Relaxed point defects in ScTlS2 (P63/mmc)

Each is one defect in a periodic cell, named by the atoms that it adds and removes. Nearby atoms may have rearranged, and its site needn't be the most stable one. Unless it was free, the lattice is the bulk crystal's, which may come from another functional.

One S vacancy (S27Sc14Tl14, charge +2), loosely relaxed in r2SCAN+rVV10:
55
Lattice="7.5226 6.5148 0 -1.8806 9.7721 0 0 0 14.8849" pbc="T T T"
Sc 0.038 6.452 0.021
Sc 3.794 6.593 0.023
Sc 1.807 9.773 0.027
Sc 3.765 13.024 0.028
S 1.907 5.404 1.418
S 5.689 5.45 1.408
S -0.047 8.682 1.421
S 3.775 8.738 1.417
S 5.63 11.893 1.413
S 1.841 11.988 1.416
Tl 3.773 4.345 3.695
Tl 1.878 7.604 3.704
Tl 3.75 10.877 3.708
Tl 5.626 14.102 3.696
Tl 0 4.308 3.935
Tl 5.665 7.626 3.931
Tl -0.045 10.879 3.931
S 1.869 5.423 6.003
S 5.643 5.452 6.012
S -0.009 8.705 6.003
S 3.773 8.686 6.008
S 1.857 11.939 6.011
S 5.654 11.932 6.016
S -0.007 2.174 6.065
Sc 0.012 6.512 7.436
Sc 3.761 6.523 7.437
Sc 1.873 9.768 7.437
Sc 3.761 13.031 7.422
Sc 1.889 3.266 7.463
Sc 5.63 9.778 7.468
Sc 5.638 16.274 7.466
S 0.009 4.348 8.857
S 3.78 4.352 8.863
S 1.883 7.6 8.86
S 5.637 7.602 8.86
S 0.001 10.849 8.852
S 3.747 10.868 8.866
S 5.647 14.092 8.864
Tl 1.853 5.444 11.13
Tl 5.684 5.463 11.063
Tl 0.034 8.708 11.14
Tl 3.767 8.65 11.143
Tl 5.659 11.891 11.066
Tl 1.826 11.956 11.064
Tl 0.006 2.172 11.18
S 3.847 4.411 13.418
S 3.663 10.892 13.406
S 5.662 14.019 13.412
S 1.877 7.602 13.489
S 0.012 4.253 13.572
S 5.72 7.65 13.569
S -0.074 10.901 13.575
Sc 5.429 9.898 14.746
Sc 5.647 16.047 14.75
Sc 2.092 3.387 14.754

One S vacancy (S27Sc14Tl14, charge -2), loosely relaxed in r2SCAN+rVV10:
55
Lattice="7.5226 6.5148 0 -1.8806 9.7721 0 0 0 14.8849" pbc="T T T"
Sc -1.819 9.58 0.007
Sc 0.064 6.419 0.092
Sc 3.825 6.516 0.118
Sc 1.878 9.752 0.076
Sc 3.8 12.986 0.089
S 1.931 5.361 1.514
S 5.722 5.385 1.506
S 0.022 8.622 1.475
S 3.828 8.706 1.48
S 1.899 11.938 1.472
S 5.668 11.858 1.468
Tl 0.026 4.105 3.533
Tl 5.878 7.67 3.455
Tl -0.014 10.853 3.521
Tl 3.84 4.395 3.807
Tl 2.014 7.667 3.795
Tl 3.727 10.841 3.808
Tl 5.749 14.012 3.819
S 1.889 5.398 5.939
S 0.033 2.168 6.015
S 5.695 5.427 5.962
S 0.028 8.688 5.988
S 3.802 8.71 5.988
S 1.9 11.945 6.003
S 5.65 11.922 6.005
Sc 3.787 6.504 7.348
Sc 1.905 3.256 7.404
Sc 0.02 6.5 7.379
Sc -1.844 9.773 7.397
Sc 1.916 9.774 7.405
Sc 5.686 9.764 7.415
Sc 3.783 13.038 7.417
S 1.918 7.569 8.727
S 5.664 7.589 8.743
S 0.038 4.341 8.814
S 3.786 4.358 8.797
S 0.034 10.864 8.804
S 3.787 10.862 8.833
S 5.683 14.09 8.784
Tl 1.742 5.736 11.142
Tl 1.744 11.934 11.081
Tl 5.685 11.994 11.06
Tl -0.374 2.151 11.162
Tl 5.271 5.85 11.158
Tl 3.168 8.798 11.158
Tl -0.528 8.965 11.167
S 3.856 4.353 13.55
S 3.741 10.864 13.509
S 0.053 4.239 13.622
S 1.933 7.546 13.645
S -0.002 10.86 13.633
S 5.707 14.002 13.57
S 5.754 7.59 13.702
Sc 5.544 9.829 14.828
Sc 2.061 3.306 14.863

One Sc vacancy (S28Sc13Tl14, charge -3), relaxed in r2SCAN+rVV10:
55
Lattice="7.5226 6.5148 0 -1.8806 9.7721 0 0 0 14.8849" pbc="T T T"
Sc 5.681 9.719 0.005
Sc 1.815 9.768 -0.001
S 1.877 5.43 1.355
S 3.789 8.696 1.418
S 1.868 11.92 1.416
S 5.623 11.97 1.42
S 0.015 2.289 1.498
S 5.533 5.375 1.499
S 0.092 8.615 1.482
Tl -0.033 10.832 3.543
Tl 3.705 4.335 3.585
Tl 0.018 4.393 3.594
Tl 1.912 7.56 3.588
Tl 5.679 7.58 3.552
Tl 5.642 14.157 3.555
Tl 3.759 10.86 3.795
S 0.004 2.178 6.013
S 5.634 5.43 6.013
S 0.001 8.681 6.018
S 3.764 8.688 6.017
S 1.877 11.936 6.02
S 5.637 11.951 6.022
S 1.878 5.431 6.056
Sc 1.879 3.253 7.44
Sc 0.004 6.52 7.444
Sc 3.768 6.511 7.44
Sc -1.879 9.77 7.437
Sc 1.878 9.771 7.438
Sc 5.644 9.765 7.435
Sc 3.764 13.033 7.437
S 3.766 10.854 8.821
S 0.009 4.333 8.856
S 3.768 4.347 8.859
S 1.884 7.596 8.862
S 5.645 7.602 8.859
S 0.011 10.854 8.863
S 5.642 14.106 8.864
Tl 1.886 5.423 11.09
Tl 0.002 2.128 11.324
Tl 5.681 5.451 11.327
Tl -0.031 8.705 11.321
Tl 3.736 8.725 11.293
Tl 1.941 11.948 11.294
Tl 5.63 11.888 11.284
S 5.55 7.669 13.396
S 0.118 10.911 13.38
S 5.632 13.994 13.38
S 0.024 4.316 13.456
S 3.775 4.365 13.459
S 1.863 7.586 13.458
S 3.768 10.853 13.523
Sc 1.849 3.197 14.881
Sc 3.832 6.513 14.883
Sc -0.032 6.566 14.873
Sc 3.798 13.089 14.881

One Tl vacancy (S28Sc14Tl13, charge -1), relaxed in r2SCAN+rVV10:
55
Lattice="7.5226 6.5148 0 -1.8806 9.7721 0 0 0 14.8849" pbc="T T T"
S -0.004 2.171 1.423
S 1.885 5.428 1.424
S 5.645 5.425 1.422
S -0.006 8.684 1.423
S 3.758 8.692 1.422
S 1.878 11.947 1.419
S 5.633 11.94 1.418
Tl -0.008 4.344 3.722
Tl 3.759 4.341 3.719
Tl 1.877 7.601 3.72
Tl 5.637 7.598 3.719
Tl -0.002 10.86 3.721
Tl 3.754 10.859 3.718
Tl 5.635 14.108 3.719
S -0.004 2.174 6.014
S 1.882 5.426 6.01
S 5.642 5.425 6.016
S -0.008 8.682 6.013
S 3.756 8.691 6.014
S 1.877 11.946 6.014
S 5.633 11.942 6.018
Sc 0.008 6.491 7.449
Sc 3.776 6.525 7.447
Sc 1.859 9.779 7.448
Sc 3.758 13.025 7.443
Sc 0 0.006 7.455
Sc 1.874 3.254 7.454
Sc 5.644 9.765 7.457
S 0.004 4.326 8.854
S 3.765 4.342 8.856
S 1.884 7.596 8.853
S 5.65 7.6 8.855
S -0.006 10.859 8.853
S 3.758 10.854 8.857
S 5.646 14.107 8.853
Tl 1.831 5.363 11.157
Tl 5.685 5.492 11.161
Tl 3.842 8.665 11.16
Tl -0.025 8.757 11.16
Tl 1.805 11.942 11.16
Tl 5.684 11.869 11.167
S 0.006 4.327 13.464
S 3.768 4.34 13.465
S 1.885 7.594 13.467
S 5.655 7.598 13.465
S -0.007 10.857 13.465
S 3.762 10.853 13.461
S 5.649 14.106 13.464
Sc 0.002 0.004 14.865
Sc 1.875 3.254 14.865
Sc 0.007 6.49 14.872
Sc 3.78 6.526 14.872
Sc 1.86 9.777 14.871
Sc 5.647 9.764 14.862
Sc 3.763 13.026 14.877

One interstitial S atom (S29Sc14Tl14, charge -2), loosely relaxed in r2SCAN+rVV10:
57
Lattice="7.5226 6.5148 0 -1.8806 9.7721 0 0 0 14.8849" pbc="T T T"
Sc -1.784 9.711 0.49
S 0.343 8.496 1.195
S 3.797 8.687 1.232
S 5.461 5.342 1.319
S 1.897 5.411 1.304
S 1.926 11.896 1.295
S 5.651 11.936 1.263
S -0.014 2.38 1.352
S -1.53 9.517 3.204
Tl -0.092 4.534 3.602
Tl 3.657 10.707 3.626
Tl 1.851 1.773 3.741
Tl 3.621 4.434 3.681
Tl 5.564 7.608 3.747
Tl 4.953 13.706 3.724
Tl 1.705 7.774 3.757
S -0.04 2.226 6.068
S 1.869 5.454 6.071
S 5.605 5.454 6.089
S 0.039 8.687 6.115
S 1.923 11.945 6.116
S 5.642 11.93 6.138
S 3.724 8.712 6.159
Sc 0.016 0.016 7.41
Sc 1.882 3.272 7.47
Sc 0.002 6.537 7.489
Sc 3.751 6.527 7.5
Sc 1.871 9.776 7.528
Sc 5.628 9.779 7.524
Sc 3.77 13.038 7.506
S 0.013 4.34 8.916
S 3.766 4.34 8.905
S 5.672 7.58 8.877
S -0.024 10.88 8.877
S 5.648 14.155 8.878
S 1.883 7.602 8.957
S 3.771 10.885 8.972
Tl 1.912 5.393 11.101
Tl 5.692 12.025 11.148
Tl 0.014 2.111 11.222
Tl 5.693 5.437 11.231
Tl 3.878 8.644 11.164
Tl -0.033 8.723 11.216
Tl 1.819 11.917 11.168
S 1.939 7.557 13.245
S 0.048 4.296 13.313
S 3.776 4.31 13.342
S 3.818 10.877 13.285
S 5.759 7.53 13.501
S -0.049 10.807 13.509
S 5.665 14.196 13.513
Sc 0.043 6.472 14.729
Sc 1.945 9.749 14.707
Sc 5.657 9.76 14.746
Sc 1.903 3.239 14.799
Sc 3.779 6.513 14.753
Sc 3.772 13.017 14.768

One interstitial Sc atom (S28Sc15Tl14, charge +3), relaxed in r2SCAN+rVV10:
57
Lattice="7.5226 6.5148 0 -1.8806 9.7721 0 0 0 14.8849" pbc="T T T"
S 0.005 2.086 1.315
S 5.713 5.489 1.315
S -0.089 8.737 1.317
S 1.878 5.437 1.413
S 3.741 8.686 1.404
S 5.653 11.936 1.409
S 1.881 11.964 1.409
Sc 7.512 6.524 2.556
Tl 3.754 10.863 3.45
Tl 0.032 4.274 3.635
Tl 3.802 4.407 3.639
Tl 1.801 7.609 3.635
Tl 5.406 7.747 4.245
Tl 0.234 10.972 4.248
Tl 5.629 13.859 4.245
S 1.878 5.433 5.991
S 3.728 8.7 6.045
S 5.643 11.918 6.038
S 1.901 11.963 6.037
S -0.009 2.162 6.052
S 5.652 5.436 6.054
S -0.009 8.7 6.06
Sc 0 0.003 7.53
Sc 1.881 3.298 7.465
Sc 0.037 6.498 7.47
Sc 3.727 6.494 7.472
Sc 5.643 9.746 7.511
Sc 1.856 9.784 7.515
Sc 3.782 13.046 7.511
S 0.005 4.347 8.857
S 3.758 4.338 8.86
S 1.889 7.593 8.864
S 5.622 7.595 8.881
S 0.011 10.881 8.879
S 3.767 10.859 8.851
S 5.658 14.095 8.877
Tl -0.002 2.205 11.098
Tl 5.619 5.405 11.096
Tl 0.033 8.674 11.093
Tl 3.716 8.699 11.145
Tl 5.662 11.895 11.146
Tl 1.918 11.975 11.143
Tl 1.887 5.423 11.21
S 5.572 7.637 13.364
S 0.075 10.905 13.367
S 3.765 10.862 13.446
S 5.648 14.031 13.366
S 0.008 4.308 13.476
S 3.797 4.367 13.472
S 1.847 7.614 13.468
Sc -1.875 9.772 14.41
Sc 1.95 3.29 14.836
Sc -0.008 6.452 14.836
Sc 3.704 6.564 14.834
Sc 1.912 9.804 14.845
Sc 5.599 9.786 14.846
Sc 3.771 12.991 14.849

One interstitial Tl atom (S28Sc14Tl15, charge +1), loosely relaxed in r2SCAN+rVV10:
57
Lattice="7.5226 6.5148 0 -1.8806 9.7721 0 0 0 14.8849" pbc="T T T"
S -0.01 2.259 1.274
S -0.032 8.72 1.312
S 3.738 8.733 1.342
S 5.662 11.972 1.33
S 1.892 5.45 1.365
S 5.659 5.46 1.362
S 1.893 11.969 1.352
Tl 0.017 0.549 3.336
Tl 1.62 7.432 3.404
Tl 4.067 10.815 3.397
Tl 3.741 4.212 3.561
Tl 0.05 4.227 3.885
Tl 4.678 7.346 3.986
Tl 1.007 10.521 4.012
Tl 5.647 13.837 4.011
S -0.02 2.177 6.037
S 1.877 5.442 6.017
S 5.644 5.409 6.047
S -0.024 8.677 6.081
S 3.697 8.749 6.12
S 5.643 11.913 6.096
S 1.901 11.98 6.12
Sc 1.865 3.278 7.452
Sc 0.018 6.506 7.48
Sc 3.734 6.513 7.479
Sc 7.51 6.522 7.472
Sc 1.856 9.787 7.55
Sc 5.637 9.756 7.495
Sc 3.768 13.039 7.513
S 0.01 4.343 8.877
S 3.75 4.356 8.875
S 1.88 7.588 8.9
S 5.627 7.586 8.874
S -0.025 10.877 8.888
S 3.764 10.864 8.911
S 5.652 14.122 8.88
Tl -0.008 2.189 11.128
Tl 1.888 5.437 11.148
Tl 5.635 5.431 11.128
Tl 0.007 8.697 11.141
Tl 1.878 11.977 11.138
Tl 5.654 11.96 11.143
Tl 3.756 8.693 11.151
S 0.016 4.368 13.4
S 3.779 4.378 13.424
S 1.889 7.616 13.421
S 5.627 7.627 13.389
S 0.008 10.892 13.398
S 3.754 10.895 13.395
S 5.647 14.132 13.396
Sc 7.5 6.546 14.739
Sc 1.897 3.292 14.799
Sc 0.006 6.537 14.797
Sc 3.779 6.537 14.824
Sc 1.877 9.8 14.794
Sc 5.626 9.824 14.774
Sc 3.77 13.064 14.825

Sc in place of one Tl atom (S28Sc15Tl13, charge +2), loosely relaxed in r2SCAN+rVV10:
56
Lattice="7.5226 6.5148 0 -1.8806 9.7721 0 0 0 14.8849" pbc="T T T"
Sc 3.763 13.025 0.037
S -0.003 2.177 1.377
S 1.885 5.426 1.382
S 5.646 5.454 1.411
S -0.01 8.686 1.375
S 3.76 8.698 1.383
S 1.852 11.94 1.409
S 5.656 11.927 1.412
Tl 1.874 7.607 3.593
Tl -0.004 4.33 3.67
Tl 3.74 4.347 3.662
Tl 5.652 7.614 3.666
Tl 3.762 10.849 3.665
Tl -0.018 10.869 3.669
Tl 5.642 14.131 3.66
S 5.613 5.453 6.05
S 0.001 2.173 6.055
S 1.848 5.434 6.061
S 0.015 8.714 6.062
S 3.77 8.658 6.059
S 1.87 11.908 6.051
S 5.673 11.951 6.051
Sc 1.933 3.269 7.379
Sc -0.008 6.596 7.449
Sc 5.607 9.806 7.379
Sc 5.622 16.236 7.38
Sc 3.698 6.46 7.45
Sc 1.959 9.739 7.452
Sc 3.76 13.027 7.461
S 3.758 4.338 8.857
S 1.885 7.596 8.88
S 3.768 10.846 8.859
S 5.648 14.12 8.854
S 0.004 4.216 9.022
S 5.753 7.663 9.019
S -0.108 10.922 9.022
Sc -0.002 2.17 10.34
Tl 5.639 5.359 11.273
Tl 1.96 5.464 11.277
Tl -0.002 8.597 11.274
Tl 3.696 8.725 11.272
Tl 1.948 11.97 11.27
Tl 5.587 11.986 11.271
S 0.005 4.284 13.337
S 5.688 7.625 13.347
S -0.041 10.878 13.342
S 3.783 4.339 13.479
S 1.883 7.597 13.465
S 3.761 10.869 13.473
S 5.635 14.101 13.479
Sc -0.002 0.019 14.837
Sc 1.867 3.252 14.835
Sc 0.004 6.475 14.85
Sc 5.652 9.763 14.838
Sc 3.79 6.535 14.853
Sc 1.853 9.79 14.852
